Relaxed surfaces of Ga3Al4Sb7 (Imm2)

Miller indices refer to the conventional cell with roughly a = 4.4 Å, b = 30.6 Å, c = 6.2 Å. A slab's termination, or an adsorbate's site, needn't be the most stable one. Unless it was free, the lattice is the bulk crystal's, which may come from another functional.

A (010) slab (4 Al, 3 Ga and 7 Sb atoms), relaxed in r2SCAN with the first 6 atoms held:
14
Lattice="4.3589 0 0 0 6.1536 0 0 0 27.3623" pbc="T T F"
Al 0 0.008 11.477
Sb 2.179 1.549 11.474
Al 2.179 3.086 13.661
Sb 0 4.626 13.668
Sb 2.179 1.55 15.849
Al 0 0.01 15.856
Sb 2.179 1.722 6.901
Ga 0 0.441 7.648
Ga 2.179 3.032 9.239
Sb 0 4.573 9.32
Sb 0 4.579 18.016
Al 2.179 3.03 18.107
Ga 0 0.451 19.683
Sb 2.179 1.714 20.454

A (010) slab (4 Al, 3 Ga and 7 Sb atoms), relaxed in r2SCAN:
14
Lattice="4.3589 0 0 0 6.1536 0 0 0 27.3357" pbc="T T F"
Sb 0 4.727 6.889
Al 2.179 3.462 7.683
Al 0 6.033 9.237
Sb 2.179 1.429 9.361
Ga 2.179 3.001 11.53
Sb 0 4.54 11.483
Sb 2.179 1.44 13.668
Ga 0 6.063 13.668
Ga 2.179 3.001 15.806
Sb 0 4.54 15.853
Sb 2.179 1.429 17.975
Al 0 6.033 18.099
Al 2.179 3.462 19.653
Sb 0 4.727 20.446

A (172) slab (20 Al, 15 Ga and 35 Sb atoms), relaxed in r2SCAN with the first 14 atoms held:
70
Lattice="10.6709 0 0 -3.5424 17.5949 0 0 0 23.0179" pbc="T T F"
Sb 2.661 0.005 11.498
Ga 10.669 0.001 11.505
Ga 7.117 2.494 11.497
Sb 9.779 2.504 11.494
Al 3.566 5.01 11.504
Sb 6.235 5.006 11.504
Al 0.012 7.529 11.509
Sb 2.68 7.534 11.514
Sb -0.874 10.052 11.516
Al 7.128 10.058 11.518
Al 3.572 12.579 11.521
Sb 6.241 12.581 11.524
Ga 0.014 15.099 11.519
Sb 2.675 15.098 11.509
Sb 2.76 0.167 6.907
Sb 9.879 2.665 6.91
Sb 6.32 5.159 6.903
Sb 2.794 7.679 6.901
Sb -0.763 10.212 6.902
Sb 6.351 12.728 6.9
Sb 2.8 15.261 6.907
Ga 0.242 0.364 7.666
Ga 7.364 2.869 7.672
Ga 3.813 5.378 7.676
Al 0.279 7.911 7.682
Al 7.394 10.431 7.683
Al 3.834 12.952 7.674
Al 0.275 15.458 7.672
Ga 3.526 1.208 9.253
Sb 6.195 1.222 9.345
Ga -0.027 3.712 9.257
Sb 2.641 3.724 9.342
Sb -0.902 6.236 9.337
Al 7.091 6.225 9.252
Al 3.535 8.751 9.256
Sb 6.215 8.761 9.346
Al -0.019 11.272 9.26
Sb 2.661 11.285 9.345
Al 7.094 13.786 9.26
Ga 3.539 16.307 9.266
Sb -0.896 13.804 9.355
Sb 6.209 16.315 9.351
Ga 3.53 1.202 13.735
Sb 6.198 1.215 13.658
Sb 2.646 3.721 13.671
Sb -0.908 6.244 13.681
Sb 6.208 8.761 13.683
Sb 2.654 11.287 13.686
Sb -0.902 13.802 13.67
Ga 3.541 16.298 13.744
Sb 6.21 16.307 13.657
Al -0.035 3.711 13.76
Al 7.083 6.224 13.768
Al 3.529 8.753 13.778
Al -0.027 11.269 13.781
Ga 7.102 13.797 13.761
Ga 0.253 0.35 15.337
Al 7.372 2.875 15.333
Al 3.82 5.387 15.342
Al 0.266 7.916 15.349
Ga 0.268 15.447 15.342
Al 7.382 10.432 15.351
Ga 3.827 12.94 15.356
Sb 2.773 0.156 16.086
Sb 9.889 2.642 16.11
Sb 6.333 5.17 16.126
Sb 2.779 7.685 16.129
Sb -0.776 10.212 16.138
Sb 6.343 12.747 16.112
Sb 2.787 15.247 16.093

A (100) slab (20 Al, 15 Ga and 35 Sb atoms), relaxed in r2SCAN:
70
Lattice="6.1536 0 0 0 30.4747 0 0 0 22.9979" pbc="T T F"
Sb 4.518 2.161 6.901
Sb 4.541 6.529 6.871
Sb 4.551 10.904 6.881
Sb 4.526 15.237 6.914
Sb 4.551 19.57 6.881
Sb 4.541 23.945 6.871
Sb 4.518 28.313 6.901
Ga 5.82 0 7.651
Al 5.807 4.346 7.658
Al 5.807 8.711 7.662
Ga 5.822 13.073 7.666
Ga 5.822 17.402 7.666
Al 5.807 21.764 7.662
Al 5.807 26.128 7.658
Al 3.253 6.523 9.229
Al 3.25 10.892 9.234
Al 3.25 19.583 9.234
Al 3.253 23.952 9.229
Sb 1.675 0 9.341
Ga 3.233 2.16 9.257
Sb 1.695 4.343 9.323
Sb 1.699 8.706 9.321
Sb 1.686 13.065 9.342
Ga 3.228 15.237 9.265
Sb 1.686 17.409 9.342
Sb 1.699 21.769 9.321
Sb 1.695 26.132 9.323
Ga 3.233 28.314 9.257
Ga 0.104 0 11.499
Sb 4.709 2.172 11.499
Al 0.129 4.348 11.499
Sb 4.716 6.531 11.499
Al 0.135 8.712 11.499
Sb 4.719 10.892 11.499
Ga 0.115 13.07 11.499
Sb 4.714 15.237 11.499
Ga 0.115 17.405 11.499
Sb 4.719 19.583 11.499
Al 0.135 21.763 11.499
Sb 4.716 23.944 11.499
Al 0.129 26.126 11.499
Sb 4.709 28.303 11.499
Sb 1.675 0 13.657
Ga 3.233 2.16 13.741
Sb 1.695 4.343 13.675
Sb 1.699 8.706 13.677
Sb 1.686 13.065 13.656
Ga 3.228 15.237 13.733
Sb 1.686 17.409 13.656
Sb 1.699 21.769 13.677
Sb 1.695 26.132 13.675
Ga 3.233 28.314 13.741
Al 3.253 6.523 13.769
Al 3.25 10.892 13.764
Al 3.25 19.583 13.764
Al 3.253 23.952 13.769
Ga 5.82 0 15.347
Al 5.807 4.346 15.34
Al 5.807 8.711 15.336
Ga 5.822 13.073 15.332
Ga 5.822 17.402 15.332
Al 5.807 21.764 15.336
Al 5.807 26.128 15.34
Sb 4.518 2.161 16.097
Sb 4.541 6.529 16.127
Sb 4.551 10.904 16.117
Sb 4.526 15.237 16.084
Sb 4.551 19.57 16.117
Sb 4.541 23.945 16.127
Sb 4.518 28.313 16.097

A (110) slab (24 Al, 18 Ga and 42 Sb atoms), relaxed in r2SCAN:
84
Lattice="6.1536 0 0 0 30.7848 0 0 0 27.225" pbc="T T F"
Sb 1.159 4.49 7.526
Sb 5.377 15.058 7.522
Sb 4.741 19.782 7.576
Sb 1.168 8.89 8.042
Sb 4.7 24.244 8.039
Ga 6.05 17.549 8.198
Ga 1.922 2.012 8.359
Sb 4.779 28.776 8.52
Al 2.433 6.566 8.563
Al 5.958 21.954 8.587
Sb 1.366 13.536 9.035
Al 5.935 26.411 9.03
Al 2.41 10.989 9.055
Ga 0.188 0.165 9.164
Ga 3.42 15.288 9.422
Sb 4.423 2.07 9.504
Al 5.917 4.287 9.789
Sb 1.927 17.475 9.831
Al 3.423 19.677 9.919
Sb 4.457 6.487 10.263
Sb 1.845 21.815 10.263
Al 6.003 8.681 10.382
Al 3.379 24.023 10.363
Sb 1.842 26.214 10.693
Sb 4.487 10.894 10.785
Ga 3.359 28.455 10.812
Ga 0.001 12.992 11.281
Sb 1.63 30.467 11.356
Sb 4.701 15.113 11.711
Ga 3.053 1.857 11.76
Ga 0.237 17.189 11.945
Sb 1.383 3.968 11.991
Sb 4.889 19.381 12.143
Al 2.88 6.146 12.407
Al 0.31 21.525 12.46
Sb 1.335 8.347 12.629
Sb 4.904 23.71 12.582
Al 0.288 25.899 12.89
Al 3.009 10.427 13.012
Sb 4.755 27.997 13.073
Sb 1.564 12.615 13.372
Ga 0.033 30.162 13.43
Ga 3.109 14.781 13.795
Sb 4.641 1.543 13.853
Al 6.086 3.731 14.213
Sb 1.678 16.945 14.152
Al 3.364 19.044 14.335
Sb 4.412 5.811 14.596
Sb 1.827 21.233 14.643
Al 5.957 8.012 14.818
Al 3.387 23.418 14.765
Sb 1.813 25.562 15.082
Sb 4.46 10.19 15.234
Ga 3.313 27.754 15.28
Ga 6.13 12.301 15.465
Sb 1.625 29.83 15.514
Ga 3.078 1.166 15.944
Sb 4.707 14.475 15.869
Sb 1.41 3.265 16.44
Ga 0.282 16.488 16.413
Sb 4.919 18.729 16.532
Al 2.926 5.477 16.843
Al 0.302 20.919 16.862
Sb 1.381 7.671 16.962
Sb 4.922 23.128 16.962
Al 0.346 25.265 17.306
Al 2.84 9.871 17.436
Sb 5.004 27.468 17.394
Sb 1.347 12.088 17.721
Ga 0.343 29.655 17.803
Ga 3.264 13.993 18.061
Sb 4.443 0.622 18.19
Al 5.486 3.169 18.17
Al 2.859 18.531 18.195
Al 2.882 22.989 18.638
Al 5.509 7.592 18.662
Sb 1.702 16.166 18.705
Ga 4.998 12.146 18.866
Ga 2.973 27.393 19.027
Sb 4.245 5.268 19.183
Sb 1.623 20.699 19.186
Sb 1.664 25.161 19.649
Sb 4.236 9.668 19.699
Sb 2.301 29.885 19.703
